Relaxed structures from a DFT study of these cases:
- C on O's site with added F near the interface of amorphous Al2O3 on amorphous InGaZnO4
- C on O's site near the interface of amorphous Al2O3 on amorphous InGaZnO4

They can include metastable forms and reference structures, such as a clean host or a free molecule. Learned potentials proposed many of the starting structures, and made any amorphous part.

A periodic cell (Al52CGa20In20O157Zn20, charge +3, net moment 1 μB), relaxed in r2SCAN:
270
Lattice="11 0 0 0 11 0 0 0 25.6374" pbc="T T T"
Ga 8.295 3.701 0.316
O 7.554 9.46 0.286
O 0.247 9.911 0.276
In 2.571 3.939 0.507
Zn 6.887 0.226 0.648
Zn 3.521 0.529 0.658
O 5.678 7.198 0.707
Ga 5.698 5.293 1.039
O 8.967 5.288 1.072
In 10.93 6.118 1.083
In 3.543 7.472 1.134
In 9.397 9.06 1.085
O 5.856 3.193 1.174
O 1.371 7.707 1.168
O 3.852 5.347 1.385
O 9.104 2.621 1.621
O 3.109 2.172 1.661
Zn 0.009 2.891 1.677
O 3.315 9.883 1.701
O 0.42 0.953 1.788
Zn 1.449 9.633 1.835
O 0.927 4.516 2.167
O 5.858 0.218 2.421
Ga 5.804 2.066 2.55
O 9.709 7.484 2.544
O 8.837 10.492 2.609
O 6.433 5.529 2.817
Zn 8.509 5.739 2.927
Ga 10.402 0.274 3.138
O 4.293 7.727 3.127
Ga 2.894 2.024 3.449
Zn 8.884 2.825 3.513
In 4.311 9.896 3.526
O 0.463 9.702 3.556
O 7.164 2.079 3.808
O 4.644 2.677 3.89
Zn 4.986 4.682 3.878
Ga 1.395 4.869 3.946
O 1.204 6.731 3.862
Ga 10.835 7.927 3.935
In 6.12 7.301 4.102
O 1.599 2.978 4.248
In 7.433 10.91 4.218
O 9.381 4.504 4.258
O 3.041 0.473 4.46
Zn 3.022 7.102 4.53
O 10.096 1.391 4.568
O 3.24 5.126 4.598
O 6.012 9.379 4.649
O 7.958 6.883 4.941
Zn 1.685 10.163 5.018
O 3.091 8.883 5.264
Ga 5.883 2.477 5.439
O 6.222 4.298 5.46
Zn 0.18 2.848 5.594
O 8.699 10.062 5.715
O 10.606 8.02 5.763
O 0.864 4.774 5.894
In 8.249 4.942 5.917
O 5.088 6.77 5.935
O 6.898 1.085 6.036
In 2.841 4.072 6.414
In 9.862 0.511 6.642
Zn 3.029 0.963 6.604
O 4.327 2.464 6.578
In 8.553 8.158 6.582
Zn 0.141 6.274 6.73
In 4.623 8.587 6.711
O 0.818 10.575 6.712
O 1.649 2.422 7.097
O 9.81 2.637 7.064
Zn 5.657 5.394 7.234
O 4.501 10.64 7.159
O 9.289 6.226 7.344
Ga 0.466 8.864 7.273
O 1.541 7.429 7.576
O 6.779 8.75 7.652
In 6.668 10.896 7.675
O 7.378 4.372 7.796
O 4.05 4.54 8.113
O 8.598 0.411 8.356
O 10.006 8.837 8.412
In 8.137 2.568 8.543
Ga 4.486 2.683 8.52
O 6.122 1.844 8.704
In 0.277 3.076 8.66
O 3.999 8.538 8.812
O 3.421 1.101 9.045
Zn 8.455 5.503 9.011
Ga 4.157 10.386 9.011
O 5.904 6.229 9.116
O 0.072 1.045 9.29
Zn 2.316 7.299 9.277
O 9.516 3.868 9.645
In 6.288 8.185 9.676
O 5.862 10.338 9.818
Zn 1.766 0.924 9.945
O 1.652 3.908 9.997
Ga 9.985 7.881 10.012
Ga 4.705 5.228 10.073
O 8.276 7.079 10.189
In 9.521 0.156 10.337
O 0.499 6.909 10.339
O 4.526 3.379 10.369
Zn 6.148 1.309 10.598
O 8.048 1.677 10.603
O 3.322 6.417 10.611
O 2.66 9.914 10.655
Ga 2.878 3.149 11.234
O 9.78 9.303 11.216
In 1.009 5.313 11.604
O 2.267 1.488 11.71
In 9.218 2.951 11.72
C 3.098 9.899 11.779
O 5.533 5.73 11.905
Zn 7.592 6.294 11.956
Ga 4.337 7.129 12.016
O 5.679 8.464 11.991
O 10.181 0.927 12.264
O 5.293 1.203 12.269
O 0.068 3.521 12.345
O 8.25 4.614 12.47
Zn 5.051 10.331 12.477
O 2.778 4.395 12.553
Ga 0.882 1.282 12.913
Ga 9.741 8.973 13.036
O 8.22 7.825 13.139
Zn 4.404 4.682 13.449
O 3.25 7.522 13.371
O 0.44 8.256 13.449
Ga 2.115 9.101 13.425
O 0.255 5.633 13.568
Ga 6.085 1.948 13.718
O 7.941 2.148 13.718
Ga 6.66 8.435 13.848
O 1.457 10.798 13.904
O 5.964 3.758 13.983
Al 7.778 4.106 14.091
O 6.246 10.202 14.099
Al 10.99 3.976 14.152
O 0.545 2.242 14.425
O 9.467 10.007 14.523
Al 0.493 6.931 14.656
In 9.405 1.109 14.878
O 9.365 3.806 14.958
O 7.421 5.648 15.016
O 3.024 9.24 15.102
O 4.12 5.711 15.226
O 5.653 7.639 15.227
Al 3.609 7.531 15.296
O 5.378 1.459 15.392
O 1.95 6.747 15.569
O 3.071 3.381 15.711
O 10.126 7.268 15.687
Al 1.902 10.48 15.683
Al 6.203 10.932 15.734
Al 5.793 5.747 15.831
O 0.735 4.277 15.87
Al 2.455 5.042 15.999
Al 9.758 9.037 16.03
Al 1.343 2.529 16.094
Al 8.547 6.53 16.128
O 7.857 0.307 16.263
O 2.223 1.044 16.303
O 8.09 8.328 16.283
Al 4.576 2.761 16.394
O 0.384 9.742 16.363
O 10.466 1.906 16.629
Al 9.635 3.537 16.774
O 5.686 4.154 16.755
O 5.468 9.762 16.807
Al 6.464 8.261 16.977
O 8.84 5.146 17.227
O 7.965 2.81 17.308
O 3.894 7.665 17.26
O 6.643 6.438 17.354
Al 7.184 4.342 17.68
O 2.67 10.183 17.652
Al 7.858 1.141 17.835
O 2.462 5.233 17.776
O 4.263 1.97 17.92
Al 4.118 9.315 17.858
O 1.509 2.64 18.037
Al 0.919 9.616 18.08
Al 2.594 1.091 18.152
Al 2.683 6.877 18.336
O 10.274 3.554 18.522
O 1.335 7.973 18.521
O 6.423 0.525 18.646
O 10.148 9.127 18.578
Al 10.84 1.815 18.656
Al 1.141 4.337 18.672
O 6.712 8.52 18.736
O 0.848 0.244 18.825
O 9.276 0.841 18.82
O 0.096 5.776 18.887
Al 9.429 5.085 19.237
Al 7.171 6.813 19.196
O 8.913 6.865 19.32
Al 10.671 7.469 19.28
O 7.407 4.79 19.365
Al 5.077 1.538 19.477
O 4.497 9.355 19.636
Al 9.433 10.315 19.692
Al 6.33 9.982 19.822
O 3.305 0.915 19.877
O 3.407 6.747 19.943
O 0.428 1.943 20.443
O 1.869 4.26 20.35
O 5.899 6.418 20.377
O 5.955 2.822 20.458
O 7.945 10.186 20.534
Al 0.937 0.221 20.727
Al 6.11 4.646 20.821
Al 4.789 7.785 20.761
O 5.523 0.374 20.888
O 2.039 9.78 20.86
O 9.738 4.743 20.955
O 0.085 7.497 21.008
Al 3.721 10.509 20.952
Al 2.92 5.497 21.09
O 10.415 10.383 21.103
Al 1.281 3.012 21.486
O 6.145 8.807 21.474
O 4.351 4.598 21.668
Al 6.571 1.674 21.824
Al 0.024 5.803 21.835
Al 1.635 8.19 21.79
O 3.57 8.224 22.041
O 1.786 6.29 22.182
Al 7.555 9.619 22.16
O 8.24 2.349 22.256
O 7.165 4.866 22.317
Al 8.853 4.199 22.404
O 0.965 0.499 22.54
O 2.669 2.47 22.519
O 0.397 3.975 22.637
O 3.834 10.938 22.77
Al 4.118 3.381 22.938
Al 10.583 10.253 22.888
O 6.962 0.114 23.022
O 9.03 9.083 23.009
O 5.585 2.403 23.14
O 9.758 5.945 23.115
Al 2.436 0.862 23.318
O 0.751 8.878 23.297
Al 6.563 5.763 23.726
O 5.004 6.442 23.676
Al 4.12 7.912 23.67
Al 5.321 10.83 23.74
Al 9.25 7.469 23.777
Al 8.684 1.71 23.868
O 9.981 0.527 24.213
O 9.305 3.523 24.22
O 7.559 7.167 24.228
Al 0.094 3.909 24.335
O 5.346 9.131 24.27
O 4.047 3.475 24.71
O 2.822 8.073 24.827
O 2.113 0.512 24.977
Al 5.703 2.643 25.023
Al 1.034 8.409 25.027
O 6.68 4.596 25.104
O 5.182 0.8 25.247
O 7.491 1.939 25.191
O 1.015 5.133 25.187
O 10.255 7.667 25.24
Al 6.529 8.219 25.228
O 0.583 2.572 25.383
Al 0.414 0.742 25.527

A periodic cell (Al52CGa20In20O157Zn20, charge +4), relaxed in r2SCAN:
270
Lattice="11 0 0 0 11 0 0 0 25.6374" pbc="T T T"
O 7.565 9.483 0.242
Ga 8.307 3.758 0.303
O 0.264 9.92 0.253
In 2.591 3.957 0.487
Zn 6.949 0.266 0.634
Zn 3.546 0.537 0.643
O 5.679 7.207 0.68
Ga 5.704 5.316 1.048
In 9.403 9.078 1.043
O 8.964 5.325 1.133
In 10.933 6.133 1.131
In 3.549 7.492 1.108
O 5.858 3.239 1.157
O 1.368 7.72 1.185
O 3.852 5.366 1.381
O 3.12 2.198 1.634
O 9.122 2.646 1.576
Zn 0.022 2.905 1.62
O 3.339 9.853 1.63
O 0.466 0.977 1.751
Zn 1.467 9.666 1.819
O 0.937 4.496 2.195
O 5.857 0.279 2.362
Ga 5.786 2.116 2.53
O 8.823 10.605 2.453
O 9.671 7.558 2.567
O 6.39 5.56 2.846
Zn 8.467 5.818 2.979
Ga 10.384 0.324 3.057
O 4.248 7.722 3.118
Ga 2.868 2.021 3.413
Zn 8.855 2.896 3.444
O 0.433 9.758 3.525
In 4.31 9.895 3.479
O 7.15 2.137 3.791
Zn 4.942 4.694 3.849
O 4.61 2.699 3.881
O 1.078 6.71 3.873
Ga 10.814 8.015 3.935
Ga 1.368 4.859 3.969
In 7.398 10.924 4.057
In 6.009 7.307 4.219
O 3.038 0.426 4.288
O 9.408 4.509 4.286
O 1.668 2.989 4.365
Zn 2.91 7.118 4.38
O 10.105 1.47 4.475
O 6.059 9.38 4.471
O 3.214 5.163 4.601
O 7.905 6.794 4.903
Zn 1.651 10.295 4.983
O 2.921 8.868 5.195
Ga 5.803 2.445 5.416
O 8.784 10.033 5.434
O 6.157 4.276 5.497
Zn 0.12 2.92 5.596
O 10.651 8.088 5.817
O 6.758 0.979 5.922
In 8.254 4.881 5.941
O 0.881 4.806 5.95
O 4.996 6.846 6.071
In 9.746 0.567 6.428
In 2.827 3.951 6.352
In 8.544 8.159 6.379
O 4.267 2.325 6.616
Zn 0.187 6.354 6.698
O 0.778 10.688 6.697
In 3.901 8.34 6.944
Zn 2.875 0.868 6.957
O 9.749 2.653 7.028
O 1.581 2.408 7.166
Zn 5.621 5.339 7.19
O 9.323 6.278 7.329
Ga 0.435 9.001 7.327
O 4.296 10.409 7.318
O 6.933 8.749 7.52
In 6.482 10.806 7.543
O 1.683 7.672 7.621
O 7.391 4.347 7.803
O 8.488 0.388 8.12
O 4.012 4.458 8.097
In 8.087 2.504 8.544
Ga 4.463 2.598 8.559
O 10.098 9.015 8.613
In 0.226 3.037 8.697
O 6.085 1.728 8.751
Zn 8.564 5.437 8.982
O 3.374 1.01 9.094
O 5.801 6.149 9.057
O 4.035 8.416 9.092
Ga 4.194 10.289 9.266
In 6.401 8.066 9.366
O 10.967 1.096 9.46
Zn 2.096 7.46 9.491
O 9.454 3.787 9.664
O 6.026 10.178 9.774
Ga 4.539 5.161 9.938
Zn 1.687 0.701 9.961
O 1.625 3.914 9.986
In 9.423 10.873 9.953
O 8.246 7.035 10.142
Ga 9.939 7.878 10.099
O 0.379 6.804 10.324
O 4.464 3.345 10.367
O 1.665 9.564 10.411
Zn 6.232 1.076 10.646
O 8.126 1.448 10.568
O 3.187 6.386 10.696
Ga 2.819 3.08 11.216
O 3.625 10.073 11.236
O 9.648 9.305 11.283
C 2.459 9.581 11.4
In 0.927 5.209 11.575
O 2.153 1.452 11.675
In 9.146 2.769 11.789
O 5.557 5.756 11.791
Ga 4.439 7.156 11.75
Zn 7.579 6.241 11.934
O 5.287 1.179 12.293
O 10.964 3.496 12.336
O 8.227 4.557 12.427
O 2.761 4.366 12.516
O 5.144 8.444 12.71
O 10.091 0.954 12.755
Zn 4.934 10.397 12.829
Ga 0.868 1.392 12.986
O 8.059 7.841 13.095
Ga 9.584 8.993 13.104
Ga 1.846 9.272 13.28
Zn 4.37 4.694 13.394
O 0.334 8.248 13.427
O 0.34 5.638 13.571
Ga 6.023 2.013 13.731
O 7.857 2.193 13.745
O 5.925 3.83 13.986
Ga 6.599 8.425 14.011
O 1.493 10.898 13.973
Al 7.787 4.112 14.078
Al 0.032 3.999 14.153
O 6.33 10.229 14.229
O 0.99 2.526 14.364
Al 0.476 6.954 14.661
O 9.441 9.908 14.654
In 9.347 1.035 14.825
O 3.055 9.103 14.773
O 9.403 3.814 14.909
O 7.445 5.666 15.015
O 4.143 5.798 15.148
O 5.368 1.485 15.414
O 5.652 7.652 15.417
O 1.997 6.789 15.484
Al 3.664 7.559 15.519
Al 2.025 10.459 15.673
O 3.116 3.466 15.776
Al 5.819 5.742 15.832
O 10.159 7.24 15.75
Al 6.232 10.987 15.83
O 0.698 4.332 15.986
Al 2.425 5.081 16.011
Al 1.433 2.554 16.084
Al 8.569 6.52 16.162
Al 9.813 9.006 16.19
O 7.886 0.333 16.306
O 2.323 1.05 16.291
O 8.116 8.299 16.328
O 0.514 9.666 16.303
Al 4.602 2.8 16.423
O 10.539 1.9 16.487
Al 9.734 3.551 16.717
O 5.721 4.173 16.756
O 5.49 9.771 16.861
Al 6.513 8.259 17.036
O 8.89 5.134 17.227
O 8.024 2.828 17.294
O 3.871 7.69 17.335
O 6.685 6.412 17.394
O 2.735 10.131 17.53
Al 7.234 4.351 17.678
O 2.487 5.282 17.779
Al 7.911 1.181 17.857
O 4.314 1.995 17.94
Al 4.177 9.331 17.941
O 1.558 2.634 18.022
Al 0.981 9.615 18.024
Al 2.655 1.11 18.135
Al 2.68 6.886 18.424
O 10.133 9.135 18.414
O 10.33 3.534 18.494
Al 10.908 1.81 18.643
Al 1.16 4.34 18.64
O 1.347 7.998 18.558
O 6.474 0.536 18.654
O 0.926 0.228 18.777
O 9.351 0.842 18.793
O 6.735 8.511 18.779
O 0.122 5.78 18.86
Al 9.462 5.071 19.218
Al 7.203 6.79 19.219
O 8.946 6.87 19.312
Al 10.686 7.463 19.262
O 7.452 4.784 19.373
Al 5.124 1.536 19.488
Al 9.465 10.3 19.641
O 4.533 9.348 19.679
O 3.356 0.874 19.844
Al 6.373 9.984 19.855
O 3.441 6.751 19.988
O 1.883 4.267 20.331
O 0.483 1.922 20.414
O 5.93 6.407 20.395
O 5.996 2.819 20.461
O 7.998 10.194 20.53
Al 0.987 0.201 20.7
Al 6.139 4.635 20.829
Al 4.838 7.774 20.813
O 2.082 9.771 20.844
O 5.564 0.374 20.894
O 9.775 4.738 20.937
O 0.114 7.498 20.984
O 10.475 10.331 21.035
Al 3.758 10.498 20.974
Al 2.94 5.482 21.106
Al 1.297 3.014 21.469
O 6.197 8.811 21.485
O 4.373 4.583 21.656
Al 6.61 1.678 21.835
Al 0.048 5.809 21.821
Al 1.663 8.191 21.788
O 3.598 8.253 22.05
O 1.807 6.295 22.181
Al 7.598 9.635 22.166
O 8.277 2.359 22.254
O 7.193 4.87 22.315
Al 8.881 4.214 22.395
O 0.987 0.486 22.509
O 2.688 2.467 22.493
O 0.426 3.983 22.627
O 3.861 10.955 22.766
Al 4.138 3.372 22.926
Al 10.613 10.248 22.854
O 6.988 0.119 23.023
O 9.074 9.094 22.994
O 5.612 2.412 23.133
O 9.776 5.956 23.091
Al 2.451 0.865 23.301
O 0.771 8.875 23.283
O 5.025 6.457 23.625
Al 6.584 5.782 23.714
Al 4.13 7.919 23.677
Al 5.345 10.842 23.747
Al 9.272 7.476 23.767
Al 8.72 1.738 23.873
O 10.01 0.541 24.185
O 9.327 3.556 24.218
O 7.575 7.192 24.208
Al 0.116 3.934 24.326
O 5.342 9.143 24.273
O 4.065 3.492 24.691
O 2.813 8.046 24.812
O 2.137 0.517 24.956
Al 5.721 2.658 25.013
Al 1.035 8.405 25.022
O 6.708 4.633 25.102
O 5.204 0.825 25.238
O 7.51 1.969 25.178
O 1.008 5.151 25.215
O 10.268 7.662 25.235
Al 6.539 8.235 25.216
O 0.613 2.581 25.344
Al 0.44 0.749 25.494

A periodic cell (Al52CGa20In20O157Zn20, charge +4), relaxed in r2SCAN:
270
Lattice="11 0 0 0 11 0 0 0 25.6374" pbc="T T T"
O 7.536 9.481 0.228
O 0.243 9.91 0.218
Ga 8.283 3.737 0.257
In 2.577 3.928 0.515
Zn 6.904 0.251 0.644
O 5.666 7.195 0.639
Zn 3.513 0.526 0.652
Ga 5.68 5.309 1.025
In 9.388 9.09 0.994
O 5.807 3.237 1.137
O 9.004 5.274 1.096
In 10.961 6.123 1.122
In 3.555 7.509 1.072
O 1.375 7.717 1.135
O 3.833 5.373 1.373
O 9.082 2.62 1.532
Zn 10.978 2.885 1.604
O 0.418 0.961 1.731
O 3.08 2.156 1.708
O 3.304 9.859 1.661
Zn 1.434 9.659 1.792
O 0.957 4.426 2.212
O 5.79 0.266 2.359
Ga 5.668 2.099 2.495
O 9.659 7.526 2.468
O 8.788 10.583 2.453
O 6.425 5.59 2.813
Zn 8.442 5.874 2.862
Ga 10.354 0.313 3.054
O 4.329 7.74 3.073
Zn 8.755 2.904 3.367
Ga 2.822 2.006 3.499
O 0.389 9.73 3.459
In 4.284 9.912 3.499
O 7.079 2.138 3.723
O 1.095 6.711 3.722
O 4.571 2.728 3.871
Zn 4.984 4.727 3.862
Ga 10.745 7.956 3.883
Ga 1.418 4.887 3.957
In 7.414 10.952 4.085
Zn 2.925 7.128 4.242
In 6.109 7.376 4.185
O 9.477 4.436 4.284
O 2.924 0.398 4.427
O 10.056 1.497 4.436
O 1.663 2.997 4.529
O 6.043 9.44 4.515
O 3.239 5.202 4.575
O 8.059 6.95 4.828
O 3.009 8.836 5.138
Zn 1.45 9.935 5.077
Ga 5.891 2.49 5.364
Zn 10.796 3.234 5.352
O 6.279 4.311 5.408
O 8.834 10.132 5.475
O 10.779 8.207 5.688
O 6.84 1.029 5.91
In 8.349 5.115 5.868
O 0.887 4.921 5.974
O 5.231 6.865 6.057
In 2.768 3.941 6.308
In 9.934 0.579 6.449
Zn 3.087 0.746 6.438
O 4.307 2.325 6.448
In 8.762 8.298 6.476
Zn 0.403 6.639 6.705
O 0.992 10.793 6.768
In 4.037 8.318 6.851
O 10.094 2.614 7.076
Zn 5.802 5.316 7.132
O 9.462 6.409 7.304
O 4.404 10.431 7.29
In 6.597 10.886 7.565
O 7.596 4.413 7.674
O 1.798 7.785 7.651
O 7.139 8.86 7.701
O 2.212 2.482 7.805
O 4.098 4.57 7.852
Ga 0.964 9.435 8.047
O 8.607 0.501 8.14
Ga 4.209 2.5 8.386
O 6.101 1.884 8.548
In 8.182 2.582 8.479
O 10.245 9.208 8.691
In 0.387 3.058 8.786
Zn 8.686 5.521 8.931
O 4.318 8.3 8.93
O 6.069 5.976 9.202
Ga 4.167 10.171 9.18
O 3.812 0.96 9.5
In 6.421 7.988 9.465
O 2.164 9.792 9.504
O 0.126 1.156 9.635
O 9.552 3.856 9.633
Ga 4.453 5.223 9.556
Zn 2.328 7.596 9.559
Zn 1.931 0.755 10.002
In 9.457 0.055 10.059
O 1.638 4.154 10.119
O 8.414 7.084 10.142
Ga 10.011 8.054 10.138
O 4.447 3.441 10.195
O 5.99 9.985 10.166
O 0.525 7.077 10.425
O 8.024 1.589 10.538
Zn 5.915 1.79 10.464
O 3.411 6.362 10.552
Ga 2.883 3.302 11.228
O 9.682 9.439 11.36
In 0.711 5.373 11.561
O 3.8 10.082 11.647
O 2.219 1.679 11.729
C 2.769 9.611 11.723
In 9.106 2.841 11.766
Zn 7.729 6.354 11.902
Zn 6.06 10.463 12.043
O 5.433 1.272 12.195
O 10.854 3.671 12.342
Ga 4.052 6.413 12.28
O 5.809 7.066 12.33
O 8.061 4.583 12.373
O 3.221 4.66 12.493
O 10.115 1.051 12.741
Ga 0.934 1.306 13.005
O 8.244 7.802 13.174
Ga 9.666 9.008 13.172
O 3.216 7.514 13.436
O 0.347 8.199 13.521
O 0.581 5.609 13.65
Ga 2.005 8.99 13.562
Ga 5.999 2.077 13.692
O 7.836 2.255 13.753
Ga 6.528 8.073 13.81
O 6.271 9.951 13.895
O 1.51 10.772 13.908
O 5.822 3.878 13.958
Zn 3.908 4.109 14.139
Al 7.733 4.159 14.062
Al 0.035 4.007 14.152
O 1.083 2.574 14.292
O 9.467 9.934 14.705
In 9.285 1.025 14.781
Al 0.477 6.914 14.768
O 9.392 3.909 14.875
O 7.381 5.66 15.026
O 3.023 9.22 15.151
O 5.296 1.39 15.299
O 5.595 7.57 15.335
O 4.031 5.712 15.394
Al 3.587 7.525 15.399
Al 6.141 10.814 15.526
O 1.905 6.802 15.738
Al 1.935 10.485 15.717
O 3.13 3.418 15.788
O 10.112 7.205 15.79
Al 5.753 5.693 15.873
O 0.699 4.291 16.024
O 7.726 0.298 16.147
Al 1.318 2.515 16.088
Al 2.377 5.096 16.163
Al 8.513 6.5 16.177
Al 9.773 8.982 16.237
O 2.255 1.06 16.307
O 10.488 1.909 16.354
O 8.074 8.272 16.355
O 0.456 9.688 16.371
Al 4.612 2.656 16.458
Al 9.663 3.525 16.692
O 5.701 4.064 16.75
O 5.456 9.746 16.736
Al 6.432 8.223 16.976
O 7.984 2.752 17.228
O 8.818 5.088 17.223
O 3.888 7.68 17.332
O 6.613 6.373 17.384
Al 7.802 1.083 17.743
Al 7.2 4.263 17.678
O 2.69 10.193 17.677
O 2.474 5.22 17.903
Al 4.152 9.337 17.87
O 4.247 1.916 17.964
O 1.475 2.599 18.043
Al 0.957 9.59 18.082
Al 2.578 1.066 18.183
Al 2.685 6.891 18.401
O 10.091 9.086 18.433
O 10.238 3.48 18.482
O 6.409 0.495 18.646
O 1.308 7.953 18.568
O 9.272 0.778 18.685
Al 10.821 1.787 18.712
Al 1.099 4.306 18.683
O 6.663 8.493 18.73
O 0.824 0.217 18.818
O 0.043 5.729 18.841
Al 9.387 5.033 19.218
Al 7.14 6.781 19.179
Al 10.636 7.417 19.249
O 8.882 6.832 19.299
O 7.406 4.721 19.363
Al 5.065 1.49 19.515
O 4.495 9.349 19.643
Al 9.42 10.278 19.621
Al 6.324 9.959 19.825
O 3.272 0.881 19.916
O 3.405 6.745 19.992
O 1.823 4.247 20.363
O 5.891 6.378 20.367
O 0.397 1.916 20.457
O 5.938 2.791 20.457
O 7.951 10.17 20.503
Al 0.939 0.189 20.716
Al 6.096 4.611 20.814
Al 4.802 7.76 20.77
O 2.01 9.739 20.821
O 5.524 0.342 20.9
O 9.737 4.702 20.933
O 0.06 7.458 20.973
O 10.409 10.345 21.038
Al 3.697 10.443 20.974
Al 2.904 5.469 21.099
Al 1.255 2.992 21.496
O 6.167 8.778 21.459
O 4.331 4.561 21.651
Al 6.568 1.657 21.82
Al 0.016 5.777 21.816
Al 1.616 8.165 21.761
O 3.573 8.282 22.013
Al 7.56 9.614 22.14
O 8.231 2.341 22.238
O 1.778 6.292 22.177
O 7.151 4.848 22.302
Al 8.837 4.19 22.386
O 0.955 0.46 22.521
O 2.643 2.45 22.513
O 0.4 3.985 22.637
Al 10.566 10.228 22.847
O 3.822 10.93 22.766
Al 4.097 3.356 22.925
O 6.969 0.108 23.012
O 9.033 9.076 22.982
O 5.566 2.382 23.127
O 9.741 5.927 23.086
Al 2.423 0.844 23.305
O 0.731 8.853 23.257
O 4.995 6.459 23.591
Al 4.115 7.931 23.635
Al 6.552 5.777 23.692
Al 9.252 7.457 23.748
Al 5.316 10.843 23.731
Al 8.665 1.699 23.85
O 9.967 0.521 24.178
O 9.295 3.526 24.197
O 7.554 7.178 24.189
O 5.332 9.141 24.245
Al 0.083 3.926 24.33
O 4.031 3.475 24.694
O 2.808 8.072 24.779
O 2.112 0.517 24.965
Al 5.684 2.637 25.002
Al 1.021 8.395 24.989
O 6.689 4.632 25.088
O 5.165 0.81 25.237
O 7.465 1.954 25.161
O 1.004 5.124 25.222
O 10.256 7.647 25.211
Al 6.525 8.232 25.185
O 0.58 2.569 25.337
Al 0.405 0.74 25.479
